Relaxed crystal structures

Li2MnVF6 (R3), relaxed in r2SCAN+U:
{"group": "R3", "cell": {"a": 5.191, "c": 14.128}, "sites": [["V", "3a", 0, 0, 0], ["Mn", "3a", 0, 0, 0.5058], ["Li", "3a", 0, 0, 0.2985], ["Li", "3a", 0, 0, 0.7902], ["F", "9b", 0.0176, 0.3619, 0.0714], ["F", "9b", 0.6341, 0.9837, 0.5729]]}

Li2MnVF6 (R3), relaxed in r2SCAN+U:
{"group": "R3", "cell": {"a": 5.201, "c": 29.046}, "sites": [["V", "3a", 0, 0, 0.0085], ["V", "3a", 0, 0, 0.6702], ["Mn", "3a", 0, 0, 0.2556], ["Mn", "3a", 0, 0, 0.5083], ["Li", "3a", 0, 0, 0.1227], ["Li", "3a", 0, 0, 0.4118], ["Li", "3a", 0, 0, 0.7741], ["Li", "3a", 0, 0, 0.8994], ["F", "9b", 0.9854, 0.6542, 0.046], ["F", "9b", 0.3482, 0.0145, 0.298], ["F", "9b", 0.9967, 0.662, 0.5487], ["F", "9b", 0.3578, 0.0286, 0.7927]]}

Li2MnVF6 (R3), relaxed in r2SCAN+U:
{"group": "R3", "cell": {"a": 5.187, "c": 28.184}, "sites": [["V", "3a", 0, 0, 0.0077], ["V", "3a", 0, 0, 0.9119], ["Mn", "3a", 0, 0, 0.5087], ["Mn", "3a", 0, 0, 0.7599], ["Li", "3a", 0, 0, 0.158], ["Li", "3a", 0, 0, 0.2598], ["Li", "3a", 0, 0, 0.4023], ["Li", "3a", 0, 0, 0.6552], ["F", "9b", 0.9801, 0.6376, 0.0418], ["F", "9b", 0.3536, 0.0175, 0.2923], ["F", "9b", 0.9717, 0.6282, 0.5423], ["F", "9b", 0.3671, 0.015, 0.7924]]}

Rb2MnVF6 (P-6m2), relaxed in r2SCAN+U:
{"group": "P-6m2", "cell": {"a": 6.025, "c": 10.07}, "sites": [["Rb", "1a", 0, 0, 0], ["Rb", "1d", "1/3", "2/3", 0.5], ["Rb", "2i", "2/3", "1/3", 0.2524], ["Mn", "2g", 0, 0, 0.3591], ["V", "2h", "1/3", "2/3", 0.1336], ["F", "3j", 0.4863, 0.5137, 0], ["F", "3k", 0.8469, 0.1531, 0.5], ["F", "6n", 0.1686, 0.8314, 0.248]]}

Li2MnVF6 (P2/c), relaxed in r2SCAN+U:
{"group": "P2/c", "cell": {"a": 4.9, "b": 8.685, "c": 5.276, "beta": 90.59}, "sites": [["Li", "2e", 0, 0.2057, 0.25], ["Li", "2f", 0.5, 0.2942, 0.25], ["Mn", "2e", 0, 0.5999, 0.25], ["V", "2f", 0.5, 0.9108, 0.25], ["F", "4g", 0.2167, 0.4057, 0.0947], ["F", "4g", 0.257, 0.2475, 0.5521], ["F", "4g", 0.2776, 0.0908, 0.0856]]}
